Relaxed structures from a DFT study of interstitial H in amorphous In-Ga-Zn oxide (In:Ga:Zn = 1:1:2)

They can include metastable forms and reference structures, such as a clean host or a free molecule. Learned potentials proposed many of the starting structures, and made any amorphous part.

A periodic cell (Ga18HIn18O90Zn36, charge +1), relaxed in r2SCAN:
163
Lattice="12.9094 0 0 0 12.9094 0 0 0 12.9094" pbc="T T T"
Ga 9.499 0.119 0.088
Ga 7.495 2.715 0.098
O 7.473 8.906 0.116
O 6.335 1.348 0.25
O 6.108 6.019 0.221
O 4.289 3.588 0.283
Ga 9.251 8.384 0.274
O 2.788 10.391 0.364
O 0.377 4.809 0.538
O 2.645 7.192 0.547
Zn 3.905 11.899 0.482
In 11.108 5.572 0.562
O 9.273 6.604 0.649
Ga 3.592 8.789 0.658
O 0.783 0.18 0.809
O 5.833 11.628 0.773
Ga 12.041 8.905 0.994
O 3.566 0.782 1.215
Zn 7.68 5.848 1.3
Zn 12.333 11.851 1.285
Zn 6.359 9.845 1.391
O 10.979 3.649 1.528
In 0.916 6.688 1.581
O 10.301 9.182 1.56
O 7.624 3.767 1.651
O 9.093 12.264 1.667
Zn 5.251 1.447 1.926
In 3.169 4.038 1.998
O 4.803 8.853 2.022
Ga 1.914 0.84 2.054
Zn 7.208 12.28 2.082
O 0.486 8.648 2.183
O 1.594 2.639 2.318
Zn 9.384 3.199 2.279
In 12.856 3.935 2.529
O 11.911 6.15 2.512
Zn 6.104 4.376 2.979
O 1.714 5.296 2.974
O 4.448 5.464 2.974
O 7.389 10.457 2.963
In 9.526 10.507 3.021
O 11.857 11.036 3.016
O 6.606 0.822 3.137
O 4.578 2.86 3.083
O 7.042 6.263 3.109
In 5.139 7.352 3.369
O 2.016 12.799 3.616
O 12.049 1.184 3.848
Zn 0.051 9.458 3.847
O 9.113 2.635 4.136
Zn 8.114 7.334 4.277
Ga 11.544 12.354 4.292
Ga 7.47 1.73 4.416
Zn 2.973 5.601 4.441
O 9.395 8.784 4.392
O 12.124 4.256 4.519
In 11.471 6.302 4.532
O 9.775 12.012 4.508
Zn 6.474 10.226 4.646
O 6.563 3.399 4.744
Zn 2.935 11.451 4.674
Zn 0.954 0.915 4.769
Ga 4.628 2.905 4.945
O 6.202 8.288 4.928
O 1.549 10.04 4.889
In 11.104 2.591 5.019
O 9.353 5.894 4.977
O 3.527 7.331 5.039
O 4.894 11.352 4.98
Zn 8.275 4.283 5.107
O 12.66 7.931 5.253
O 3.359 4.084 5.497
Zn 1.876 8.239 5.703
O 7.282 0.589 5.833
Ga 5.507 12.875 5.823
O 12.495 12.275 5.873
O 4.481 1.439 5.951
Zn 8.771 12.271 6.097
Ga 9.041 9.119 6.169
O 7.801 10.515 6.193
O 1.144 1.954 6.257
Zn 0.835 10.915 6.501
In 4.921 8.009 6.607
Zn 2.054 3.534 6.725
O 2.574 11.924 6.721
O 10.805 2.101 6.944
O 11.208 6.11 6.869
O 8.297 7.584 6.905
O 8.805 4.164 6.981
Ga 9.269 5.995 7.037
O 3.121 9.199 7.033
O 10.563 9.361 7.17
Zn 11.564 0.335 7.32
H 11.633 5.365 7.328
Zn 1.859 0.678 7.503
In 12.136 8.053 7.526
Ga 3.931 10.892 7.544
O 5.392 12.205 7.601
O 1.155 7.256 7.728
O 9.774 12.558 7.713
O 5.825 6.575 7.867
Zn 6.893 10.85 7.938
O 5.441 9.603 7.954
Ga 9.809 3.119 8.096
O 0.312 10.073 8.201
O 3.262 4.956 8.311
O 1.209 3.611 8.503
Zn 10.249 10.672 8.457
O 0.106 0.58 8.575
Zn 5.155 0.955 8.599
Zn 7.492 7.26 8.748
Zn 1.413 5.604 8.764
O 9.038 6.042 8.939
In 1.992 8.912 8.853
O 3.12 0.913 9.004
Ga 4.545 6.005 8.998
O 5.217 2.82 9.082
O 11.131 4.001 9.066
O 8.369 10.784 9.13
Zn 12.789 2.448 9.188
O 3.671 7.657 9.45
O 3.323 10.778 9.399
Zn 12.878 11.706 9.404
In 3.201 3.164 9.488
O 11.737 7.116 9.504
O 9.095 2.219 9.608
In 8.818 12.893 9.594
Ga 10.605 5.711 9.818
O 6.794 0.674 9.86
O 11.02 11.591 9.936
Zn 6.908 2.634 9.98
In 4.958 9.307 10.055
Ga 2.906 12.446 10.247
O 6.866 8.175 10.303
O 4.444 5.428 10.793
O 1.26 5.755 10.753
O 6.074 10.822 10.839
O 1.451 8.665 10.897
O 1.203 12.074 10.926
Zn 12.859 7.361 11.038
In 7.952 9.967 11.029
O 12.417 2.344 11.156
In 10.429 2.928 11.214
O 2.304 2.749 11.297
In 2.914 6.939 11.378
O 10.542 4.965 11.521
O 4.065 0.069 11.581
O 6.92 3.72 11.577
O 8.48 12.233 11.637
O 9.813 9.281 11.657
Zn 11.009 10.832 11.681
Zn 0.943 4.015 11.796
In 6.247 12.66 11.755
Zn 0.074 0.661 11.986
O 4.492 8.395 11.959
Zn 1.355 10.335 11.988
Zn 6.308 7.565 12.092
Ga 5.396 4.653 12.165
Zn 3.569 1.856 12.427
O 11.244 12.66 12.632
O 9.203 1.993 12.701
O 12.194 7.366 12.863
O 12.512 10.324 12.85

A periodic cell (Ga18HIn18O90Zn36, charge +1), relaxed in HSE06:
163
Lattice="12.9094 0 0 0 12.9094 0 0 0 12.9094" pbc="T T T"
Ga 9.495 0.119 0.08
Ga 7.497 2.719 0.089
O 7.472 8.908 0.115
O 6.312 1.373 0.206
O 6.129 6.029 0.221
O 4.276 3.617 0.288
Ga 9.245 8.385 0.271
O 2.793 10.399 0.378
O 0.376 4.819 0.534
O 2.627 7.217 0.536
Zn 3.913 11.912 0.478
In 11.111 5.571 0.564
O 9.288 6.608 0.648
Ga 3.59 8.797 0.666
O 0.763 0.197 0.827
O 5.841 11.642 0.768
Ga 12.032 8.896 0.998
O 3.559 0.798 1.207
Zn 7.692 5.855 1.302
Zn 12.328 11.845 1.288
Zn 6.353 9.852 1.389
O 10.987 3.664 1.543
O 7.633 3.77 1.639
In 0.917 6.685 1.575
O 10.293 9.18 1.557
O 9.098 12.247 1.649
Zn 5.251 1.462 1.909
In 3.181 4.037 2.014
O 4.808 8.834 2.021
Ga 1.914 0.851 2.051
Zn 7.219 12.278 2.086
O 0.471 8.626 2.184
O 1.596 2.652 2.31
Zn 9.386 3.196 2.277
In 12.866 3.95 2.516
O 11.925 6.134 2.519
Zn 6.115 4.386 2.989
O 1.731 5.301 2.957
O 4.457 5.474 2.981
O 7.387 10.46 2.96
In 9.515 10.495 3.015
O 11.851 11.021 3.021
O 6.659 0.878 3.072
O 4.586 2.87 3.09
O 7.047 6.269 3.114
In 5.15 7.352 3.377
O 2.028 12.804 3.605
Zn 0.049 9.435 3.849
O 12.022 1.156 3.856
O 9.12 2.642 4.144
Zn 8.132 7.309 4.297
Ga 11.525 12.327 4.295
Ga 7.469 1.74 4.405
Zn 2.987 5.602 4.438
O 9.376 8.791 4.393
O 12.141 4.235 4.511
In 11.492 6.271 4.537
O 9.764 11.983 4.503
Zn 6.479 10.219 4.648
O 6.568 3.404 4.749
Zn 2.935 11.441 4.661
Zn 0.923 0.875 4.759
O 6.181 8.289 4.937
O 1.545 10.024 4.888
O 4.902 11.366 4.948
In 11.111 2.583 5.005
Ga 4.634 2.916 4.95
O 9.384 5.877 4.985
Zn 8.291 4.266 5.144
O 3.531 7.329 5.051
O 12.645 7.904 5.261
O 3.355 4.083 5.5
Zn 1.882 8.236 5.714
O 7.274 0.573 5.792
Ga 5.499 12.869 5.819
O 4.505 1.447 5.945
O 12.479 12.257 5.87
Zn 8.765 12.264 6.093
O 1.146 1.917 6.241
Ga 9.047 9.109 6.171
O 7.806 10.502 6.204
Zn 0.836 10.908 6.496
In 4.913 8.014 6.611
Zn 2.019 3.509 6.682
O 2.579 11.91 6.714
O 10.798 2.107 6.922
O 11.215 6.092 6.89
O 8.301 7.566 6.889
O 8.799 4.171 7.014
O 3.124 9.195 7.044
Ga 9.284 5.994 7.052
O 10.555 9.335 7.193
Zn 11.555 0.339 7.315
H 11.618 5.356 7.374
Zn 1.853 0.657 7.502
In 12.131 8.039 7.534
Ga 3.924 10.889 7.556
O 5.386 12.199 7.59
O 1.147 7.263 7.736
O 9.76 12.561 7.719
O 5.804 6.592 7.875
Zn 6.886 10.837 7.933
O 5.429 9.603 7.96
Ga 9.825 3.114 8.098
O 0.322 10.061 8.194
O 3.27 4.965 8.349
O 1.221 3.603 8.48
Zn 10.227 10.669 8.464
O 0.101 0.568 8.568
Zn 5.149 0.951 8.592
Zn 7.482 7.25 8.746
Zn 1.426 5.605 8.77
O 9.043 6.061 8.948
In 1.988 8.91 8.852
O 3.115 0.906 9.003
Ga 4.539 6.027 9.021
O 5.199 2.818 9.069
O 11.131 4.016 9.058
O 8.354 10.8 9.142
Zn 12.815 2.435 9.197
O 3.326 10.783 9.404
Zn 12.885 11.695 9.405
In 3.194 3.155 9.458
O 11.734 7.111 9.512
O 3.666 7.68 9.461
O 9.133 2.202 9.61
In 8.8 12.901 9.588
Ga 10.601 5.709 9.828
O 6.791 0.687 9.856
O 11.037 11.564 9.931
Zn 6.873 2.645 9.987
In 4.958 9.319 10.059
O 6.86 8.19 10.297
Ga 2.907 12.446 10.251
O 4.473 5.493 10.82
O 1.279 5.776 10.756
O 6.075 10.825 10.848
O 1.45 8.675 10.89
O 1.21 12.072 10.928
Zn 12.863 7.367 11.041
In 7.942 9.967 11.027
O 12.405 2.33 11.146
In 10.433 2.923 11.211
O 2.327 2.775 11.277
In 2.916 6.969 11.38
O 10.542 4.95 11.525
O 4.07 0.073 11.575
O 6.908 3.728 11.578
O 8.476 12.255 11.623
O 9.792 9.29 11.659
Zn 11.008 10.825 11.68
In 6.248 12.663 11.749
Zn 0.98 4.043 11.798
Zn 0.054 0.652 11.997
O 4.485 8.419 11.963
Zn 1.356 10.337 12.002
Zn 6.294 7.579 12.091
Ga 5.396 4.673 12.178
Zn 3.583 1.872 12.417
O 11.234 12.649 12.632
O 9.205 1.996 12.7
O 12.185 7.361 12.867
O 12.508 10.314 12.86

A periodic cell (Ga18HIn18O90Zn36, charge -1), relaxed in r2SCAN:
163
Lattice="12.9094 0 0 0 12.9094 0 0 0 12.9094" pbc="T T T"
O 12.16 7.372 0.025
Ga 9.462 0.159 0.066
Ga 7.505 2.741 0.133
O 7.455 8.915 0.071
O 4.301 3.597 0.199
O 6.156 6.032 0.159
Ga 9.232 8.412 0.269
O 6.43 1.303 0.356
O 2.769 10.41 0.353
Zn 3.869 11.931 0.419
O 0.33 4.84 0.51
O 2.608 7.249 0.504
Ga 3.598 8.813 0.631
In 11.097 5.545 0.65
O 5.786 11.627 0.732
O 0.742 0.228 0.781
O 9.32 6.676 0.812
Ga 12.004 8.957 0.989
O 3.53 0.826 1.084
Zn 7.7 5.8 1.249
Zn 12.308 11.891 1.269
Zn 6.349 9.86 1.357
O 10.266 9.29 1.519
O 11.039 3.624 1.595
In 0.894 6.721 1.561
O 7.693 3.797 1.656
O 9.018 12.352 1.66
Zn 5.183 1.435 1.936
Ga 1.915 0.9 1.987
In 3.276 4.077 1.951
O 4.807 8.846 1.993
Zn 7.13 12.35 2.074
O 1.619 2.693 2.231
O 0.406 8.657 2.205
Zn 9.478 3.018 2.322
In 0.035 3.981 2.586
O 12.021 5.982 2.711
O 1.861 5.36 2.825
O 7.354 10.496 2.925
O 4.582 5.443 3.019
In 9.484 10.582 3.002
O 11.818 11.127 3.005
O 4.431 2.779 3.072
O 7.118 6.348 3.057
Zn 6.286 4.46 3.203
O 6.298 0.635 3.3
In 5.204 7.369 3.371
O 2.151 12.763 3.478
O 12.169 1.24 3.897
Zn 12.894 9.522 3.85
O 8.886 2.345 3.97
Zn 8.463 7.215 4.043
O 9.385 8.853 4.341
Ga 11.473 12.479 4.269
Ga 7.24 1.736 4.414
Zn 2.989 5.603 4.406
H 10.818 3.68 4.481
O 9.736 12.05 4.501
Zn 6.471 10.237 4.622
Zn 2.978 11.398 4.591
Zn 1.042 0.636 4.729
O 6.378 3.351 4.798
In 11.792 6.181 4.819
O 1.537 10.121 4.806
Ga 4.521 2.886 4.933
O 9.554 5.847 4.875
O 6.103 8.365 4.941
Zn 9.17 3.942 4.996
O 0.23 4.449 4.99
O 3.477 7.351 4.997
O 4.855 11.285 5.06
O 12.783 8.028 5.274
In 12.011 2.71 5.441
O 3.308 4.111 5.505
Zn 1.849 8.29 5.604
O 12.465 12.259 5.838
Ga 5.413 12.888 5.797
O 7.17 0.608 5.882
O 4.299 1.389 5.915
O 1.046 1.91 6.099
Ga 9.001 9.099 6.128
Zn 8.685 12.331 6.05
O 7.788 10.53 6.172
Zn 1.686 3.753 6.399
Zn 0.813 10.885 6.475
In 4.852 8.034 6.572
O 2.521 11.946 6.671
O 8.299 7.548 6.84
O 8.94 4.13 6.901
O 11.212 6.222 6.883
Ga 9.372 6.004 6.956
O 3.043 9.216 7
O 10.523 9.409 7.131
Zn 11.547 0.261 7.339
O 11.185 2.21 7.274
Zn 1.835 0.71 7.442
Ga 3.883 10.911 7.49
In 12.033 8.014 7.586
O 5.334 12.226 7.603
O 9.721 12.639 7.663
O 5.76 6.614 7.84
O 1.059 7.264 7.847
O 5.386 9.632 7.92
Zn 6.846 10.876 7.887
Ga 9.871 3.187 8.134
O 0.275 10.1 8.189
O 1.131 3.6 8.328
O 3.188 5.023 8.358
Zn 10.199 10.717 8.404
O 0.153 0.529 8.537
Zn 5.14 0.972 8.588
Zn 1.299 5.571 8.737
Zn 7.471 7.232 8.66
In 1.933 8.919 8.836
O 3.084 0.937 8.946
O 8.977 5.992 8.888
Ga 4.498 6.054 8.989
Zn 12.681 2.448 9.054
O 5.182 2.834 9.072
O 8.328 10.841 9.092
In 3.115 3.156 9.311
O 11.062 4.042 9.273
O 3.635 7.716 9.435
O 3.279 10.803 9.361
Zn 12.873 11.69 9.391
In 8.785 0.032 9.567
O 9.045 2.248 9.577
O 11.583 7.24 9.633
O 6.762 0.693 9.863
Zn 6.906 2.661 9.929
Ga 10.514 5.78 9.859
O 10.99 11.62 9.894
In 4.935 9.343 10.015
O 6.858 8.194 10.231
Ga 2.874 12.47 10.194
O 1.206 5.781 10.747
O 4.487 5.55 10.796
O 6.059 10.842 10.821
O 1.407 8.683 10.901
O 1.191 12.092 10.922
In 7.934 9.973 10.977
O 12.388 2.335 11.083
Zn 12.815 7.369 11.078
O 2.285 2.818 11.189
In 10.419 3.013 11.196
In 2.877 6.972 11.343
O 4.063 0.105 11.504
O 6.906 3.682 11.572
O 10.409 5.05 11.608
O 9.791 9.301 11.638
Zn 10.977 10.862 11.649
O 8.467 12.255 11.611
Zn 0.921 4.038 11.777
In 6.238 12.682 11.753
O 4.484 8.432 11.929
Zn 0.033 0.689 11.952
Zn 6.287 7.578 12.023
Zn 1.34 10.352 11.972
Ga 5.413 4.674 12.113
Zn 3.521 1.907 12.321
O 11.205 12.664 12.621
O 9.217 2.03 12.682
O 12.492 10.353 12.826

A periodic cell (Ga18HIn18O90Zn36, charge -1), relaxed in HSE06:
163
Lattice="12.9094 0 0 0 12.9094 0 0 0 12.9094" pbc="T T T"
O 12.158 7.369 0.028
Ga 9.455 0.158 0.057
Ga 7.505 2.742 0.121
O 6.178 6.035 0.148
O 7.455 8.912 0.07
O 4.278 3.63 0.202
O 6.415 1.318 0.328
Ga 9.227 8.41 0.266
O 2.776 10.415 0.364
Zn 3.875 11.943 0.42
O 0.338 4.855 0.513
O 2.596 7.27 0.494
In 11.107 5.546 0.648
Ga 3.598 8.819 0.637
O 5.791 11.636 0.729
O 0.721 0.245 0.801
O 9.333 6.673 0.793
Ga 11.998 8.949 0.992
O 3.517 0.838 1.085
Zn 7.71 5.803 1.249
Zn 12.301 11.885 1.271
Zn 6.347 9.864 1.354
O 10.26 9.283 1.517
O 11.05 3.651 1.617
O 7.699 3.797 1.639
In 0.9 6.724 1.561
O 9.017 12.342 1.644
Zn 5.178 1.443 1.93
Ga 1.906 0.914 1.991
In 3.28 4.08 1.966
O 4.815 8.826 1.988
Zn 7.135 12.346 2.078
O 1.615 2.707 2.232
O 0.401 8.647 2.199
Zn 9.478 3.029 2.316
In 0.046 4.004 2.582
O 12.041 5.989 2.715
O 1.877 5.371 2.816
O 7.358 10.494 2.921
O 4.589 5.459 3.023
In 9.477 10.571 2.996
O 11.81 11.113 3.009
O 4.438 2.794 3.075
O 7.126 6.353 3.06
Zn 6.288 4.471 3.211
O 6.317 0.662 3.273
In 5.216 7.372 3.376
O 2.151 12.782 3.481
Zn 12.903 9.505 3.848
O 12.145 1.214 3.909
O 8.878 2.365 3.967
Zn 8.49 7.19 4.053
O 9.376 8.855 4.341
Ga 11.46 12.454 4.273
Ga 7.24 1.745 4.41
Zn 3.007 5.606 4.406
H 10.835 3.673 4.463
O 9.726 12.03 4.492
Zn 6.476 10.232 4.623
Zn 2.98 11.401 4.58
Zn 1.008 0.612 4.73
O 6.377 3.354 4.798
In 11.806 6.17 4.822
O 1.541 10.119 4.804
Ga 4.527 2.893 4.936
O 9.588 5.835 4.875
O 6.076 8.37 4.948
Zn 9.182 3.934 5.024
O 0.219 4.432 4.974
O 3.48 7.35 5.012
O 4.866 11.306 5.023
O 12.791 8.009 5.273
In 12.004 2.695 5.423
O 3.307 4.108 5.504
Zn 1.854 8.293 5.604
O 12.45 12.243 5.84
Ga 5.413 12.886 5.792
O 7.17 0.598 5.86
O 4.323 1.398 5.916
Zn 8.685 12.322 6.048
O 1.031 1.898 6.093
Ga 9.013 9.087 6.128
O 7.798 10.515 6.178
Zn 1.675 3.731 6.376
Zn 0.821 10.884 6.474
In 4.84 8.041 6.576
O 2.526 11.946 6.668
O 8.309 7.532 6.828
O 8.945 4.135 6.921
O 11.221 6.224 6.882
Ga 9.388 6.002 6.967
O 3.043 9.22 7.011
O 11.169 2.205 7.246
O 10.519 9.383 7.155
Zn 11.539 0.263 7.341
Zn 1.826 0.703 7.445
Ga 3.874 10.914 7.507
In 12.031 8 7.6
O 5.329 12.219 7.589
O 9.709 12.632 7.674
O 5.739 6.629 7.843
O 1.05 7.268 7.867
O 5.373 9.633 7.926
Zn 6.84 10.861 7.876
Ga 9.877 3.174 8.135
O 0.292 10.093 8.185
O 1.146 3.592 8.323
O 3.194 5.025 8.387
Zn 10.178 10.707 8.417
O 0.147 0.519 8.533
Zn 5.128 0.972 8.574
Zn 1.31 5.569 8.747
Zn 7.465 7.219 8.653
In 1.931 8.916 8.836
O 8.985 6.001 8.894
O 3.079 0.934 8.95
Ga 4.492 6.07 9.004
Zn 12.701 2.437 9.065
O 5.168 2.835 9.057
O 8.31 10.85 9.102
In 3.115 3.153 9.302
O 11.055 4.034 9.273
O 3.634 7.734 9.443
O 3.286 10.811 9.369
Zn 12.884 11.679 9.393
In 8.756 0.035 9.557
O 9.053 2.234 9.573
O 11.583 7.223 9.64
O 6.749 0.698 9.86
Zn 6.881 2.665 9.926
Ga 10.512 5.769 9.867
O 11.011 11.587 9.89
In 4.936 9.352 10.017
O 6.854 8.204 10.223
Ga 2.876 12.473 10.202
O 4.503 5.593 10.812
O 1.23 5.801 10.755
O 6.059 10.837 10.839
O 1.409 8.693 10.894
O 1.199 12.089 10.926
In 7.924 9.968 10.974
O 12.363 2.302 11.069
Zn 12.822 7.374 11.079
O 2.298 2.835 11.18
In 10.42 3.002 11.185
In 2.882 7 11.344
O 4.066 0.109 11.505
O 6.886 3.679 11.57
O 10.423 5.027 11.611
O 9.769 9.307 11.64
Zn 10.975 10.852 11.649
O 8.461 12.275 11.595
In 6.238 12.683 11.749
Zn 0.972 4.077 11.789
O 4.479 8.451 11.93
Zn 0.011 0.676 11.963
Zn 6.277 7.589 12.02
Zn 1.341 10.352 11.987
Ga 5.409 4.688 12.121
Zn 3.529 1.919 12.322
O 11.191 12.649 12.625
O 9.219 2.032 12.676
O 12.488 10.343 12.834

A periodic cell (Ga18HIn18O90Zn36, charge -1), relaxed in r2SCAN:
163
Lattice="12.9094 0 0 0 12.9094 0 0 0 12.9094" pbc="T T T"
Ga 9.506 0.136 0.026
O 7.528 8.877 0.127
Ga 7.586 2.759 0.212
O 6.046 6.038 0.207
Ga 9.344 8.375 0.246
O 6.402 1.384 0.276
O 2.795 10.451 0.29
O 4.275 3.548 0.367
Zn 3.97 11.9 0.431
O 0.389 4.722 0.534
In 11.288 5.649 0.605
O 2.58 7.277 0.629
Ga 3.568 8.848 0.636
O 0.791 0.15 0.723
O 9.35 6.637 0.817
O 5.881 11.672 0.775
Ga 12.114 8.869 0.943
O 3.618 0.781 1.182
Zn 7.663 5.9 1.183
Zn 12.315 11.836 1.228
Zn 6.438 9.879 1.368
O 10.368 9.221 1.535
O 9.097 12.2 1.561
O 10.932 3.83 1.664
O 7.66 3.881 1.72
Zn 5.304 1.45 1.94
O 4.851 8.927 1.917
Ga 1.945 0.744 1.956
In 3.218 3.913 2.148
O 0.545 8.863 2.148
Zn 7.255 12.306 2.105
In 1.341 6.963 2.308
O 1.565 2.489 2.522
In 12.896 3.975 2.492
O 12.186 6.317 2.558
Zn 9.421 3.983 2.72
Zn 6.203 4.466 3.044
O 6.968 6.457 2.973
O 7.424 10.468 2.974
In 9.57 10.542 2.978
O 11.845 11.132 2.997
O 6.726 0.893 3.116
O 1.784 5.079 3.079
O 4.515 5.398 3.088
O 4.582 2.732 3.204
In 5.011 7.411 3.282
O 2.039 12.864 3.586
Zn 8.477 7.215 3.751
Zn 12.899 9.597 3.831
O 12.09 1.222 3.907
O 2.793 7.492 3.906
O 9.437 5.517 4.127
O 9.18 2.683 4.29
O 9.445 8.71 4.333
Ga 11.575 12.413 4.332
Zn 1.146 1.437 4.406
Ga 7.576 1.762 4.429
O 9.767 12.07 4.433
O 12.238 4.254 4.521
In 11.53 6.286 4.542
Zn 3.081 5.667 4.59
Zn 6.391 10.196 4.597
Zn 2.949 11.564 4.648
O 6.61 3.442 4.78
O 1.524 10.232 4.799
O 4.914 11.498 4.829
O 5.771 8.409 4.927
Ga 4.71 2.926 5.046
In 11.179 2.639 5.085
Zn 8.32 4.342 5.23
O 12.756 8.032 5.171
Zn 1.947 8.411 5.408
O 3.355 4.041 5.518
O 7.329 0.582 5.82
Ga 5.557 12.888 5.816
O 12.276 12.106 5.983
Zn 8.768 12.18 6.032
H 3.872 6.525 6.053
Ga 8.978 8.972 6.108
O 7.783 10.424 6.129
O 4.645 1.513 6.166
O 1.177 1.976 6.164
Zn 0.817 10.943 6.468
O 10.997 6.345 6.585
In 4.916 7.847 6.734
O 2.592 11.922 6.704
Zn 2.028 3.563 6.761
O 8.18 7.463 6.848
O 3.088 9.147 6.921
O 10.831 2.143 7.017
O 8.844 4.315 7.052
O 10.461 9.294 7.156
Zn 11.487 0.312 7.346
Ga 9.35 6.102 7.292
Zn 1.809 0.668 7.404
In 12.108 7.986 7.383
Ga 3.909 10.84 7.508
O 5.396 12.138 7.559
O 9.684 12.554 7.69
O 1.09 7.164 7.753
Zn 6.873 10.762 7.869
O 5.399 9.533 7.964
Ga 9.799 3.159 8.126
O 5.872 6.445 8.072
O 0.334 10.031 8.145
O 3.202 4.909 8.358
Zn 10.188 10.639 8.414
O 0.104 0.549 8.521
Zn 5.122 1.015 8.454
O 1.156 3.562 8.518
Zn 1.309 5.554 8.786
In 1.962 8.805 8.764
O 3.1 0.914 8.932
Zn 7.447 7.215 8.86
O 5.191 2.845 9.133
Ga 4.486 5.933 9.086
O 9.055 6.133 9.121
O 8.305 10.776 9.115
Zn 12.746 2.389 9.177
O 11.061 3.977 9.206
Zn 12.902 11.641 9.316
O 3.319 10.761 9.359
In 8.712 0.005 9.52
In 3.153 3.114 9.493
O 11.738 7.11 9.452
O 3.644 7.623 9.458
O 9.005 2.242 9.581
O 6.712 0.679 9.816
Ga 10.663 5.728 9.92
O 11.051 11.529 9.855
Zn 6.87 2.635 10.047
In 4.91 9.313 10.069
Ga 2.923 12.448 10.183
O 6.831 8.221 10.348
O 1.208 5.746 10.774
O 1.214 12.075 10.849
O 4.335 5.377 10.881
O 1.452 8.665 10.859
O 6.02 10.817 10.921
Zn 12.834 7.41 10.996
In 7.922 9.997 11.044
O 12.377 2.29 11.12
In 10.416 2.972 11.2
O 2.277 2.7 11.307
In 2.83 6.931 11.443
O 4.069 0.088 11.535
O 10.538 4.996 11.612
O 9.789 9.308 11.615
Zn 11.032 10.809 11.614
O 8.464 12.268 11.571
O 6.908 3.715 11.662
In 6.255 12.707 11.745
Zn 0.944 3.99 11.816
Zn 0.067 0.616 11.897
O 4.431 8.376 11.943
Zn 1.358 10.351 11.919
Zn 6.264 7.615 12.13
Ga 5.354 4.62 12.216
Zn 3.579 1.858 12.415
O 9.219 1.992 12.638
O 11.242 12.638 12.57
O 11.946 7.473 12.693
O 12.529 10.326 12.794
